Relaxed point defects in AgC6F5 (Cmcm)

Each is one defect in a periodic cell, named by the atoms that it adds and removes. Nearby atoms may have rearranged, and its site needn't be the most stable one. Unless it was free, the lattice is the bulk crystal's, which may come from another functional.

Ag in place of one C atom (Ag9C47F40, charge -3), loosely relaxed in r2SCAN+rVV10:
96
Lattice="0 0 11.034 -9.6771 0 5.517 0 -11.2783 0" pbc="T T T"
Ag -0.063 -11.116 0.121
F -1.774 -6.421 1.185
C -0.96 -7.52 1.288
F -2.619 -9.276 1.539
F -2.54 -0.971 1.455
C -1.321 -8.813 1.582
C -0.176 -9.64 1.76
Ag -0.083 -0.048 2.972
C -4.727 -7.316 3.897
F -0.016 -5.954 3.941
C -5.873 -8.098 3.985
C -3.529 -8.004 4.036
F -2.352 -7.332 3.996
F -2.385 -4.6 4.024
C -0.021 -4.621 4.023
C -1.217 -3.925 4.074
F -6.962 -10.218 4.25
C -5.849 -9.464 4.165
C -3.459 -9.37 4.211
C -1.198 -2.552 4.19
F -2.418 -1.938 4.214
C -4.626 -10.098 4.254
F -2.282 -10.022 4.296
C -0.038 -1.789 4.261
F -4.576 -0.167 4.347
Ag -4.886 -5.701 5.429
Ag -0.049 -0.115 5.72
C -0.02 -9.515 6.825
C -1.185 -8.736 6.754
C -9.212 -7.462 6.827
F -5.107 -7.542 6.789
C -1.181 -7.362 6.761
F -2.325 -6.642 6.804
F -8.498 -6.297 6.762
C -4.895 -3.946 6.836
F -2.516 -3.751 6.81
F -2.393 -9.344 6.927
F -7.276 -3.864 6.867
C -6.076 -3.216 6.887
C -3.747 -3.163 6.862
C -3.75 -1.783 6.932
F -2.605 -1.068 6.931
F -4.989 -11.052 7.039
C -6.138 -1.837 6.959
F -7.317 -1.182 7
C -4.96 -1.112 6.984
F -7.455 -9.11 7.173
C -8.766 -8.728 7.156
Ag -4.926 -5.76 8.188
Ag -0.029 -10.959 8.476
F -7.362 -7.341 9.614
F -0.034 -5.815 9.634
F -7.333 -4.576 9.606
F -2.395 -4.456 9.62
C -0.03 -4.467 9.645
C -8.509 -3.913 9.618
C -1.223 -3.768 9.644
C -1.191 -2.389 9.644
F -2.417 -1.768 9.636
C -0.03 -1.636 9.627
F -7.443 -10.047 9.715
C -6.265 -9.391 9.723
C -3.844 -8.104 9.744
C -6.19 -8.014 9.707
F -2.628 -7.497 9.704
C -4.988 -7.314 9.745
C -8.546 -2.54 9.731
F -2.761 -10.242 9.772
C -5.096 -10.122 9.754
C -3.872 -9.484 9.755
F -7.335 -1.914 9.79
F -5.145 -0.193 9.779
Ag -4.844 -5.513 10.934
C -8.511 -8.775 12.252
C -8.466 -7.403 12.267
C -9.648 -6.686 12.318
F -7.288 -6.731 12.294
F -9.627 -5.331 12.254
F -7.314 -9.42 12.411
F -7.207 -3.771 12.357
C -4.824 -3.843 12.354
F -2.45 -3.65 12.363
C -6.014 -3.119 12.395
C -3.674 -3.059 12.391
C -6.076 -1.742 12.465
C -3.683 -1.68 12.46
F -7.253 -1.089 12.478
C -4.898 -1.018 12.5
F -4.934 -10.959 12.552
Ag -4.767 -5.573 13.69
F -7.089 -7.489 14.954
F -7.341 -4.458 15.151
C -8.513 -3.769 15.171
C -8.546 -2.389 15.17
F -7.319 -1.767 15.165
Ag -9.655 -8.651 15.415

Ag in place of one C atom (Ag9C47F40, charge -2, atomic moments summing to 0.5 μB), loosely relaxed in r2SCAN+rVV10:
96
Lattice="0 0 11.034 -9.6771 0 5.517 0 -11.2783 0" pbc="T T T"
Ag -0.143 -11.274 0.119
F -1.771 -6.403 1.245
C -0.963 -7.495 1.349
F -2.633 -9.237 1.532
C -1.332 -8.803 1.55
F -2.566 -0.96 1.468
C -0.199 -9.673 1.573
Ag -0.071 -11.266 2.942
C -4.742 -7.304 3.92
F -0.01 -5.885 3.913
C -5.881 -8.099 3.988
F -2.366 -7.315 4.045
C -0.016 -4.551 4.002
F -2.38 -4.537 4.014
C -3.543 -7.99 4.064
C -1.216 -3.86 4.061
F -6.969 -10.222 4.211
C -5.852 -9.466 4.157
C -3.466 -9.358 4.229
C -1.196 -2.486 4.188
F -2.411 -1.872 4.23
F -7.364 -1.795 4.204
C -4.628 -10.099 4.256
F -2.279 -9.995 4.317
C -0.033 -1.726 4.264
F -4.574 -0.164 4.342
Ag -4.902 -5.689 5.435
Ag -0.052 -0.047 5.685
C -9.224 -7.459 6.735
F -8.483 -6.319 6.707
F -5.166 -7.508 6.801
C -1.194 -7.359 6.813
F -2.333 -6.642 6.838
C -4.897 -3.936 6.841
F -7.279 -3.841 6.845
F -2.516 -3.752 6.827
C -0.029 -9.513 6.902
C -8.775 -8.768 6.895
C -1.196 -8.737 6.859
C -6.075 -3.2 6.884
C -3.745 -3.159 6.876
F -4.971 -11.042 7.043
F -2.402 -9.345 6.988
F -7.473 -9.135 6.995
C -6.13 -1.821 6.959
C -3.742 -1.78 6.952
F -7.308 -1.16 6.991
C -4.949 -1.102 6.992
F -2.59 -1.071 6.971
Ag -4.92 -5.748 8.206
Ag -0.051 -11.079 8.443
F -7.309 -7.349 9.604
F -0.023 -5.865 9.559
F -7.332 -4.517 9.586
F -2.395 -4.538 9.601
C -0.036 -4.521 9.616
C -8.502 -3.848 9.602
C -1.239 -3.839 9.631
C -5.045 -10.135 9.745
F -7.397 -10.041 9.677
C -6.211 -9.396 9.701
C -6.132 -8.019 9.695
F -2.558 -7.528 9.745
C -4.931 -7.317 9.75
C -8.538 -2.474 9.727
C -1.228 -2.459 9.676
F -2.452 -1.854 9.707
C -0.071 -1.692 9.706
F -2.701 -10.24 9.782
C -3.824 -9.492 9.76
C -3.791 -8.112 9.758
F -7.331 -1.848 9.798
F -5.096 -0.203 9.769
Ag -4.835 -5.513 10.944
C -8.519 -8.776 12.331
C -8.473 -7.4 12.287
C -9.659 -6.685 12.301
F -7.301 -6.729 12.278
F -9.638 -5.338 12.257
F -2.465 -3.638 12.347
F -7.323 -9.421 12.421
F -7.224 -3.775 12.361
C -4.84 -3.841 12.354
C -6.033 -3.121 12.404
C -3.691 -3.054 12.392
C -6.098 -1.745 12.486
C -3.707 -1.676 12.474
F -7.28 -1.095 12.513
C -4.922 -1.016 12.518
F -4.961 -10.957 12.571
Ag -4.774 -5.56 13.704
F -7.108 -7.505 14.944
F -7.352 -4.481 15.128
C -8.525 -3.811 15.157
C -8.571 -2.431 15.205
Ag -9.496 -8.774 15.466

Ag in place of one F atom (Ag9C48F39, charge -2), loosely relaxed in r2SCAN+rVV10:
96
Lattice="0 0 11.034 -9.6771 0 5.517 0 -11.2783 0" pbc="T T T"
C -0.063 -9.755 1.281
F -2.442 -9.453 1.414
C -1.181 -8.936 1.4
C -1.071 -7.568 1.501
F -2.414 -3.681 1.474
F -2.154 -6.76 1.602
Ag -4.754 -5.561 2.888
F -4.781 -0.218 3.903
C -4.777 -10.165 4.017
C -5.971 -9.461 3.97
F -2.419 -10.165 4.14
C -3.579 -9.481 4.134
C -5.941 -8.083 4.077
F -2.305 -1.849 4.1
C -3.601 -8.102 4.206
C -4.766 -7.339 4.192
F -2.284 -4.537 4.236
C -1.123 -3.847 4.227
C -1.101 -2.466 4.175
F -2.39 -7.488 4.299
Ag -4.793 -5.707 5.62
F -3.564 -0.693 6.289
C -4.544 -1.61 6.543
C -5.883 -1.232 6.572
Ag -6.913 -10.648 6.653
F -2.762 -3.157 6.746
C -4.115 -2.916 6.745
F -2.318 -9.415 6.784
C -8.426 -9.174 6.786
C -1.136 -8.766 6.846
C -6.728 -2.297 6.771
F -8.108 -2.105 6.812
C -8.359 -7.801 6.894
F -7.14 -7.176 6.892
C -4.986 -3.986 6.945
C -6.322 -3.597 6.935
C -1.194 -7.392 6.963
C -9.486 -6.998 7.004
F -2.368 -6.729 7.003
C -0.014 -6.676 7.008
F -9.433 -5.652 7.088
F -0.051 -5.334 7.072
F -7.288 -4.544 7.089
F -4.583 -10.377 7.877
Ag -0.001 -11.227 8.114
Ag -9.624 -0.135 8.17
Ag -4.749 -5.603 8.367
C -4.619 -10.058 9.297
F -2.39 -1.803 9.38
C -0.014 -1.7 9.385
C -1.196 -2.434 9.462
F -6.993 -10.088 9.631
F -2.248 -9.921 9.551
C -5.836 -9.347 9.642
C -3.456 -9.27 9.635
C -1.231 -3.805 9.629
F -2.403 -4.468 9.683
C -0.039 -4.505 9.726
C -8.432 -2.461 9.74
F -7.231 -1.832 9.716
C -9.606 -1.712 9.69
C -5.86 -8 9.787
C -3.515 -7.928 9.785
C -4.711 -7.173 9.837
F -9.603 -5.876 9.835
F -0.045 -5.839 9.84
C -9.601 -4.537 9.784
F -7.241 -4.518 9.85
C -8.403 -3.841 9.79
F -4.583 -0.084 9.816
F -7.094 -7.413 9.897
F -2.315 -7.27 9.877
Ag -9.591 -11.172 10.907
Ag -0.052 -0.075 10.878
Ag -4.753 -5.585 11.239
C -9.621 -9.488 12.297
F -7.248 -9.294 12.285
F -7.187 -1.056 12.345
F -4.856 -10.954 12.351
C -8.465 -8.708 12.352
C -6.014 -1.723 12.384
C -3.626 -1.694 12.387
C -4.83 -1.011 12.356
F -2.469 -1.004 12.353
C -8.475 -7.33 12.467
F -7.339 -6.609 12.509
C -4.793 -3.841 12.53
F -7.177 -3.732 12.513
C -5.971 -3.1 12.476
C -3.634 -3.072 12.475
F -7.126 -10.128 14.791
F -7.318 -1.847 14.927
C -8.526 -2.458 14.987
F -7.142 -7.452 15.094
F -7.358 -4.523 15.224
C -8.512 -3.828 15.159

Ag in place of one F atom (Ag9C48F39, charge -1, atomic moments summing to 0.7 μB), loosely relaxed in r2SCAN+rVV10:
96
Lattice="0 0 11.034 -9.6771 0 5.517 0 -11.2783 0" pbc="T T T"
C -0.053 -9.747 1.289
C -1.181 -8.935 1.369
C -1.073 -7.568 1.48
F -2.165 -6.768 1.549
F -2.382 -3.755 1.457
Ag -4.74 -5.569 2.893
F -4.817 -0.208 3.874
C -4.798 -10.157 3.998
C -5.987 -9.444 3.998
F -2.437 -10.184 4.084
C -3.59 -9.488 4.1
C -5.943 -8.067 4.12
F -7.138 -7.427 4.141
F -2.329 -1.869 4.101
C -3.597 -8.108 4.193
C -4.757 -7.335 4.212
F -2.276 -4.56 4.233
F -7.365 -4.546 4.208
C -1.124 -3.857 4.234
C -1.12 -2.475 4.183
F -2.381 -7.509 4.272
Ag -4.763 -5.688 5.626
F -3.598 -0.644 6.386
C -4.563 -1.586 6.598
C -5.908 -1.23 6.628
Ag -6.967 -10.67 6.68
F -2.292 -9.388 6.772
C -8.431 -9.161 6.834
C -1.1 -8.754 6.849
F -2.768 -3.12 6.758
C -4.118 -2.892 6.767
C -6.746 -2.305 6.806
F -8.123 -2.121 6.848
C -4.983 -3.974 6.942
C -6.325 -3.602 6.948
C -8.354 -7.789 6.951
C -1.144 -7.378 6.962
F -7.134 -7.174 6.986
C -9.489 -6.991 7.025
F -2.312 -6.702 6.991
F -9.442 -5.649 7.107
F -7.276 -4.562 7.098
F -4.702 -10.077 7.732
Ag -9.654 -0.122 8.194
Ag -4.736 -5.552 8.404
C -4.726 -10.035 9.176
F -2.375 -1.779 9.401
F -2.36 -10.013 9.521
C -1.185 -2.425 9.477
F -4.718 -0.076 9.53
C -5.95 -9.329 9.592
C -3.512 -9.31 9.57
C -1.233 -3.797 9.632
F -7.076 -10.07 9.706
F -2.41 -4.457 9.674
C -0.048 -4.508 9.733
F -7.254 -1.803 9.734
C -9.632 -1.71 9.703
C -5.926 -7.987 9.772
C -3.55 -7.97 9.75
C -4.742 -7.211 9.803
F -9.583 -5.873 9.847
F -0.072 -5.842 9.844
C -9.595 -4.534 9.798
C -8.405 -3.824 9.811
C -8.449 -2.445 9.76
F -7.119 -7.357 9.939
F -2.36 -7.322 9.872
F -7.233 -4.489 9.875
Ag -9.626 -11.183 10.93
Ag -0.011 -0.069 10.892
Ag -4.757 -5.58 11.185
F -4.748 -10.993 12.215
C -9.595 -9.493 12.318
F -7.215 -9.326 12.331
C -3.556 -1.752 12.328
C -4.75 -1.051 12.286
F -2.389 -1.082 12.271
F -7.107 -1.044 12.345
F -2.438 -9.458 12.368
C -8.43 -8.727 12.385
C -5.95 -1.736 12.365
C -8.424 -7.349 12.499
C -9.631 -6.675 12.538
C -4.762 -3.872 12.538
C -5.93 -3.112 12.485
C -3.586 -3.127 12.452
F -7.276 -6.645 12.553
F -9.65 -5.335 12.598
F -7.14 -3.725 12.553
Ag -9.63 -11.238 13.648
F -7.157 -10.102 14.866
F -7.301 -1.869 14.949
C -9.673 -1.702 14.925
C -8.514 -2.471 15.007
C -8.514 -3.842 15.174

C in place of one Ag atom (Ag7C49F40, charge +1), loosely relaxed in r2SCAN+rVV10:
96
Lattice="0 0 11.034 -9.6771 0 5.517 0 -11.2783 0" pbc="T T T"
C -1.201 -7.677 1.245
C -0.003 -6.977 1.249
F -0.012 -5.632 1.249
C -1.172 -9.062 1.277
F -2.504 -1.14 1.438
Ag -0.001 -0.172 2.667
F -0.009 -5.866 4.039
C -4.87 -10.156 4.143
F -2.511 -10.18 4.113
C -3.661 -9.48 4.114
C -6.058 -9.443 4.114
C -6.019 -8.064 4.086
C -3.669 -8.097 4.094
F -2.456 -7.489 4.087
C -4.833 -7.327 4.091
F -2.371 -4.524 4.094
C -0.01 -4.528 4.087
C -1.211 -3.835 4.115
F -7.276 -4.484 4.214
C -1.19 -2.455 4.188
F -2.397 -1.836 4.216
C -0.016 -1.7 4.237
F -4.894 -0.217 4.185
F -7.329 -1.79 4.487
Ag -0.019 -11.195 5.484
Ag -4.794 -5.622 5.483
C -0.009 -9.375 6.643
F -2.392 -9.23 6.693
C -1.185 -8.619 6.697
C -8.492 -9.051 6.812
C -8.476 -7.665 6.778
C -1.194 -7.238 6.772
F -7.318 -6.973 6.796
F -2.347 -6.551 6.811
C -9.668 -9.791 6.88
F -7.285 -9.663 6.858
C -4.771 -3.94 6.902
F -7.153 -3.792 6.928
F -2.385 -3.806 6.925
C -5.938 -3.177 6.948
C -3.594 -3.188 6.936
F -4.746 -11.043 7
C -5.958 -1.796 7.005
C -3.564 -1.807 6.983
F -7.123 -1.117 7.05
C -4.757 -1.103 6.996
F -2.392 -1.133 7.023
Ag -4.848 -5.651 8.244
Ag -0.053 -10.494 8.468
F -2.48 -7.505 9.536
F -2.55 -10.196 9.579
F -7.267 -10.121 9.644
C -6.095 -9.456 9.64
C -3.7 -9.485 9.617
C -6.048 -8.074 9.621
C -3.699 -8.104 9.594
F -7.245 -7.434 9.619
C -4.864 -7.335 9.611
C -4.906 -10.165 9.659
F -2.31 -4.602 9.651
F -7.326 -4.517 9.675
C -8.488 -3.833 9.665
C -8.516 -2.453 9.736
F -4.916 -0.226 9.7
C -1.189 -3.895 9.77
F -7.313 -1.83 9.797
C -1.234 -2.532 9.929
F -2.404 -1.903 9.897
C -0.064 -0.402 10.019
C -0.029 -1.778 10.07
Ag -4.877 -5.626 10.996
C -8.499 -8.637 12.232
F -2.373 -9.687 12.337
F -7.303 -9.269 12.251
C -8.468 -7.256 12.302
F -2.365 -6.995 12.281
C -9.665 -6.558 12.331
F -7.306 -6.586 12.352
F -9.655 -5.222 12.414
C -4.885 -3.94 12.411
F -2.503 -3.814 12.374
C -3.712 -3.187 12.423
F -4.873 -11.045 12.507
F -7.269 -3.79 12.487
C -6.056 -3.179 12.473
C -6.074 -1.798 12.523
C -3.678 -1.807 12.473
C -4.873 -1.104 12.502
F -7.236 -1.112 12.589
Ag -4.817 -5.647 13.759
F -7.232 -10.117 15.136
F -7.22 -7.428 15.075
F -9.601 -5.864 15.085
C -9.636 -4.552 15.244
C -8.439 -3.841 15.335
C -8.465 -2.479 15.507

C in place of one Ag atom (Ag7C49F40, charge -1, atomic moments summing to 1.1 μB), loosely relaxed in r2SCAN+rVV10:
96
Lattice="0 0 11.034 -9.6771 0 5.517 0 -11.2783 0" pbc="T T T"
C -0.006 -6.716 1.335
F -0.011 -5.368 1.27
C -1.197 -7.417 1.367
F -2.449 -1.137 1.41
C -1.161 -8.792 1.512
F -2.382 -9.41 1.574
Ag -0.001 -0.019 2.752
C -6.04 -8.106 4.123
C -3.693 -8.093 4.128
F -2.491 -7.462 4.105
C -4.87 -7.343 4.101
F -2.358 -4.488 4.106
C -1.196 -3.798 4.108
F -7.207 -10.174 4.207
C -4.854 -10.171 4.206
F -2.501 -10.155 4.203
C -6.056 -9.487 4.183
C -3.66 -9.474 4.178
C -1.173 -2.419 4.172
F -2.386 -1.803 4.213
C -0.003 -1.661 4.196
F -4.85 -0.234 4.244
F -7.313 -2.181 4.275
Ag -0.003 -11.164 5.511
Ag -4.86 -5.623 5.482
C 0 -9.29 6.65
F -2.384 -9.168 6.735
C -1.174 -8.545 6.694
C -1.199 -7.168 6.735
F -7.319 -6.716 6.833
F -2.366 -6.49 6.782
C -0.002 -6.475 6.75
F -0.003 -5.134 6.795
C -8.488 -7.408 6.893
C -4.834 -3.929 6.884
F -7.212 -3.809 6.854
F -2.452 -3.773 6.925
C -6.011 -3.179 6.893
C -3.665 -3.166 6.926
C -6.048 -1.796 6.931
F -7.21 -1.122 6.914
F -4.854 -11.037 6.997
C -8.514 -8.783 7.037
C -3.648 -1.785 6.974
C -4.852 -1.099 6.972
F -2.492 -1.097 7.016
F -7.288 -9.391 7.108
C -9.674 -9.52 7.165
Ag -4.84 -5.656 8.233
Ag -0.013 -10.675 8.254
F -9.672 -5.829 9.541
C -3.658 -8.128 9.63
F -2.435 -7.549 9.572
F -7.197 -7.429 9.632
C -4.816 -7.345 9.616
F -2.362 -4.908 9.633
C -9.674 -4.489 9.581
F -7.313 -4.477 9.61
C -8.478 -3.793 9.618
C -4.876 -10.174 9.724
F -2.524 -10.216 9.711
F -7.228 -10.12 9.731
C -6.058 -9.457 9.702
C -3.663 -9.508 9.693
C -6.003 -8.077 9.652
C -1.197 -4.221 9.69
C -8.508 -2.413 9.683
F -7.298 -1.792 9.722
C -1.206 -2.856 9.808
F -2.407 -2.233 9.795
C -0.035 -0.688 9.786
F -4.9 -0.237 9.763
C -0.022 -2.082 9.855
Ag -4.812 -5.626 10.999
C -8.505 -8.544 12.223
F -7.294 -9.166 12.28
C -8.482 -7.167 12.263
F -2.371 -6.735 12.331
F -7.317 -6.486 12.322
C -4.839 -3.931 12.401
F -7.22 -3.764 12.419
F -2.46 -3.823 12.389
C -6.004 -3.162 12.435
C -3.659 -3.186 12.419
F -4.8 -11.039 12.514
C -6.015 -1.781 12.483
C -3.615 -1.804 12.456
F -7.169 -1.088 12.515
C -4.808 -1.101 12.49
Ag -4.839 -5.655 13.751
F -7.253 -7.507 15.105
F -9.658 -6.247 15.077
C -9.669 -4.904 15.144
F -7.298 -4.855 15.135
C -8.478 -4.196 15.2
C -8.499 -2.831 15.32

C in place of one Ag atom (Ag7C49F40, charge -2, atomic moments summing to 0.5 μB), loosely relaxed in r2SCAN+rVV10:
96
Lattice="0 0 11.034 -9.6771 0 5.517 0 -11.2783 0" pbc="T T T"
F -0.002 -5.323 1.219
C -0.002 -6.666 1.319
C -1.192 -7.364 1.378
F -2.414 -1.157 1.421
F -2.385 -9.346 1.641
C -1.159 -8.733 1.567
C 0 -9.461 1.726
Ag -0.004 -11.271 2.786
C -6.049 -8.126 4.122
C -3.705 -8.085 4.135
F -2.508 -7.443 4.102
C -4.889 -7.348 4.089
F -2.355 -4.502 4.089
C -1.194 -3.808 4.083
C -1.173 -2.431 4.146
F -7.192 -10.205 4.24
C -4.841 -10.175 4.232
F -2.49 -10.132 4.245
C -6.052 -9.506 4.203
C -3.656 -9.464 4.206
F -7.283 -2.205 4.188
F -2.39 -1.819 4.192
C -0.007 -1.665 4.172
F -4.82 -0.238 4.273
Ag -4.906 -5.613 5.452
Ag -0.012 -11.212 5.58
C -1.198 -7.186 6.749
C -0.003 -6.489 6.729
C -0.011 -9.322 6.761
F -2.395 -9.178 6.823
C -1.174 -8.565 6.767
F -7.312 -6.681 6.812
F -2.369 -6.506 6.755
C -8.488 -7.363 6.899
C -4.843 -3.929 6.861
F -7.22 -3.837 6.877
F -2.463 -3.751 6.852
C -6.029 -3.193 6.894
C -3.68 -3.156 6.886
C -6.08 -1.811 6.936
C -3.68 -1.776 6.948
F -7.246 -1.148 6.926
F -4.905 -11.039 7.008
C -4.89 -1.104 6.972
F -2.534 -1.072 6.972
C -8.519 -8.731 7.087
F -7.291 -9.343 7.166
Ag -4.801 -5.651 8.219
Ag -0.016 -10.867 8.289
F -9.667 -5.84 9.514
F -2.385 -4.871 9.53
C -0.005 -4.925 9.475
C -3.655 -8.13 9.636
F -2.432 -7.555 9.575
F -7.189 -7.41 9.622
C -4.807 -7.341 9.607
C -9.672 -4.499 9.555
F -7.311 -4.48 9.596
C -1.185 -4.202 9.611
C -8.48 -3.798 9.595
F -2.532 -10.221 9.748
C -3.665 -9.51 9.715
C -6.06 -9.442 9.73
C -5.999 -8.064 9.657
F -0.007 -6.285 9.693
C -8.512 -2.42 9.659
F -2.394 -2.2 9.708
F -7.299 -1.798 9.704
C -4.882 -10.166 9.75
F -7.233 -10.099 9.772
C -1.19 -2.857 9.816
F -4.917 -0.229 9.792
C 0 -2.067 9.915
C 0.001 -0.68 9.961
Ag -4.773 -5.606 10.969
F -9.676 -5.15 12.164
C -8.519 -8.572 12.293
C -8.49 -7.193 12.275
F -2.368 -6.685 12.319
F -7.316 -6.517 12.288
F -7.302 -9.19 12.361
C -4.826 -3.93 12.387
F -2.448 -3.846 12.414
F -7.204 -3.746 12.361
C -5.986 -3.153 12.403
C -3.637 -3.198 12.422
F -4.752 -11.041 12.522
C -5.983 -1.773 12.459
C -3.583 -1.816 12.458
F -7.127 -1.065 12.471
C -4.771 -1.105 12.486
Ag -4.88 -5.657 13.737
F -7.3 -4.875 15.039
F -7.267 -7.542 15.096
C -8.499 -4.204 15.123
C -8.489 -2.859 15.328

C in place of one Ag atom (Ag7C49F40, charge +2, atomic moments summing to 0.5 μB), loosely relaxed in r2SCAN+rVV10:
96
Lattice="0 0 11.034 -9.6771 0 5.517 0 -11.2783 0" pbc="T T T"
C -1.216 -9.437 0.881
C -1.245 -8.094 1.2
C -0.054 -7.377 1.317
F -0.081 -6.072 1.523
F -2.506 -3.908 1.477
F -2.45 -1.235 1.614
Ag -4.834 -5.636 2.785
C -4.734 -10.138 4.032
F -2.367 -10.105 4.021
C -5.937 -9.446 3.984
F -4.728 -0.195 4.044
C -3.539 -9.432 4.058
C -5.928 -8.07 4.073
C -3.572 -8.052 4.112
F -7.139 -7.451 4.088
F -2.376 -7.417 4.133
C -4.758 -7.31 4.145
F -2.343 -4.472 4.226
C -1.185 -3.785 4.204
C -1.168 -2.403 4.222
F -2.37 -1.783 4.259
F -7.298 -1.44 4.521
Ag -4.766 -5.64 5.538
C -9.667 -10.145 6.111
F -7.288 -9.973 6.353
C -8.476 -9.388 6.429
C -8.509 -8.044 6.742
F -2.368 -9.385 6.784
F -4.815 -11.074 6.918
C -1.175 -8.756 6.855
F -7.37 -7.375 6.922
C -1.2 -7.375 6.883
F -2.361 -6.698 6.858
C 0.001 -6.678 6.917
F -0.004 -5.343 6.931
C -4.779 -3.961 6.925
C -3.606 -3.196 6.95
F -7.161 -3.863 6.954
F -2.398 -3.806 6.96
C -5.964 -3.221 6.961
C -6.001 -1.843 7.003
C -3.599 -1.815 6.967
C -4.808 -1.132 6.957
F -2.443 -1.118 7.003
F -7.178 -1.186 7.083
Ag -4.854 -5.624 8.297
Ag -9.671 -0.013 8.266
F -2.583 -10.112 9.316
C -4.939 -10.127 9.533
C -3.738 -9.431 9.465
F -4.944 -0.185 9.546
F -7.306 -10.103 9.565
C -6.135 -9.426 9.58
C -3.75 -8.056 9.564
C -6.106 -8.046 9.638
F -2.541 -7.434 9.574
F -7.302 -7.415 9.685
C -4.922 -7.301 9.656
F -9.652 -5.812 9.725
F -0.071 -5.406 9.656
C -9.658 -4.476 9.704
F -7.296 -4.455 9.715
F -2.404 -4.026 9.725
C -8.459 -3.776 9.705
C -8.484 -2.394 9.722
F -7.286 -1.765 9.744
C -9.667 -1.646 9.738
C -0.048 -4.091 9.779
C -1.247 -3.376 9.844
C -1.228 -2.015 10.048
F -2.38 -1.359 10.073
Ag -9.663 -11.251 11.105
Ag -4.91 -5.642 11.057
F -2.377 -10.066 11.801
F -7.286 -9.365 12.347
F -4.795 -11.086 12.446
C -9.666 -9.504 12.389
C -8.485 -8.746 12.393
F -2.415 -7.474 12.393
C -8.47 -7.365 12.421
F -7.315 -6.677 12.415
C -4.888 -3.971 12.45
F -7.267 -3.785 12.452
C -6.051 -3.192 12.459
C -3.694 -3.248 12.503
C -3.637 -1.87 12.547
C -6.039 -1.811 12.473
F -7.185 -1.096 12.489
C -4.82 -1.143 12.482
Ag -9.655 -11.025 13.963
F -7.092 -10.136 14.893
F -7.366 -4.107 15.219
C -8.5 -3.421 15.344
C -8.47 -2.059 15.542
C -9.673 -1.29 15.763
C -9.63 -11.27 16.287

C in place of one F atom (Ag8C49F39, charge +1), loosely relaxed in r2SCAN+rVV10:
96
Lattice="0 0 11.034 -9.6771 0 5.517 0 -11.2783 0" pbc="T T T"
F -1.812 -9.097 1.379
C -0.554 -8.644 1.378
C -0.401 -7.259 1.378
F -1.461 -6.448 1.381
C -6.158 -8.194 3.931
C -5.056 -7.335 3.946
C -6.05 -9.567 3.998
C -3.812 -7.974 4.008
F -2.681 -7.234 4.029
C -4.793 -10.147 4.072
F -2.44 -9.916 4.09
C -3.657 -9.348 4.059
F -0.306 -5.829 4.093
C -0.23 -4.491 4.11
F -2.593 -4.307 4.119
C -1.38 -3.716 4.114
C -1.254 -2.338 4.11
C -0.028 -1.669 4.117
F -2.407 -1.627 4.115
F -4.687 -0.198 4.129
Ag -9.48 -11.264 5.525
Ag -0.014 -11.271 5.511
Ag -5.304 -5.814 5.558
F -4.385 -11.24 6.901
F -6.831 -9.735 6.886
F -2.465 -9.653 6.899
C -9.174 -9.563 6.893
C -0.089 -9.586 6.896
C -7.927 -8.963 6.891
C -1.32 -8.93 6.899
C -1.464 -7.556 6.9
C -7.644 -7.549 6.892
C -6.275 -7.262 6.893
F -2.694 -6.999 6.9
C -0.326 -6.763 6.898
C -8.808 -6.735 6.894
F -8.688 -5.417 6.894
F -0.412 -5.428 6.897
F -2.766 -4.361 6.894
C -5.121 -4.056 6.898
F -7.432 -3.455 6.896
C -3.825 -3.531 6.897
C -6.135 -3.104 6.899
C -3.55 -2.174 6.898
C -5.905 -1.747 6.9
F -2.28 -1.73 6.896
C -4.606 -1.275 6.9
F -6.946 -0.901 6.898
Ag -5.306 -5.823 8.226
Ag -9.477 -11.264 8.263
Ag -0.011 -11.271 8.278
F -7.55 -4.651 9.641
C -8.664 -3.88 9.643
C -8.585 -2.501 9.646
C -4.798 -10.151 9.724
F -2.443 -9.922 9.733
C -3.661 -9.353 9.745
F -0.305 -5.832 9.7
C -0.229 -4.494 9.681
F -2.591 -4.31 9.661
C -1.379 -3.718 9.671
C -1.254 -2.34 9.674
F -7.338 -1.966 9.651
C -0.028 -1.671 9.669
F -2.408 -1.631 9.665
F -4.691 -0.201 9.672
F -7.146 -10.363 9.768
C -6.056 -9.572 9.79
C -3.817 -7.979 9.79
C -5.062 -7.34 9.842
F -2.686 -7.239 9.779
C -6.165 -8.199 9.854
F -7.421 -7.69 9.862
Ag -5.07 -5.56 11.052
F -4.709 -10.984 12.414
F -7.405 -9.26 12.408
C -8.659 -8.739 12.411
C -8.753 -7.36 12.412
F -7.654 -6.577 12.41
C -4.957 -3.858 12.409
F -2.575 -3.881 12.404
F -7.325 -3.598 12.411
C -3.734 -3.179 12.407
C -6.089 -3.041 12.412
C -3.626 -1.801 12.409
C -6.03 -1.66 12.412
F -2.43 -1.178 12.406
C -4.788 -1.046 12.413
F -7.146 -0.906 12.409
Ag -5.062 -5.563 13.762
F -7.414 -7.684 14.95
F -7.14 -10.358 15.054
F -7.55 -4.65 15.202
C -8.664 -3.88 15.188
C -8.583 -2.501 15.181
F -7.336 -1.964 15.183
